Relaxed crystal structures

CdGeO3 (C2/c), relaxed in r2SCAN:
{"group": "C2/c", "cell": {"a": 10.214, "b": 9.682, "c": 5.389, "beta": 102.13}, "sites": [["Cd", "4e", 0, 0.0959, 0.25], ["Cd", "4e", 0, 0.7114, 0.25], ["Ge", "8f", 0.2045, 0.4107, 0.2758], ["O", "8f", 0.1217, 0.0934, 0.653], ["O", "8f", 0.1244, 0.2672, 0.1303], ["O", "8f", 0.1472, 0.4468, 0.5637]]}
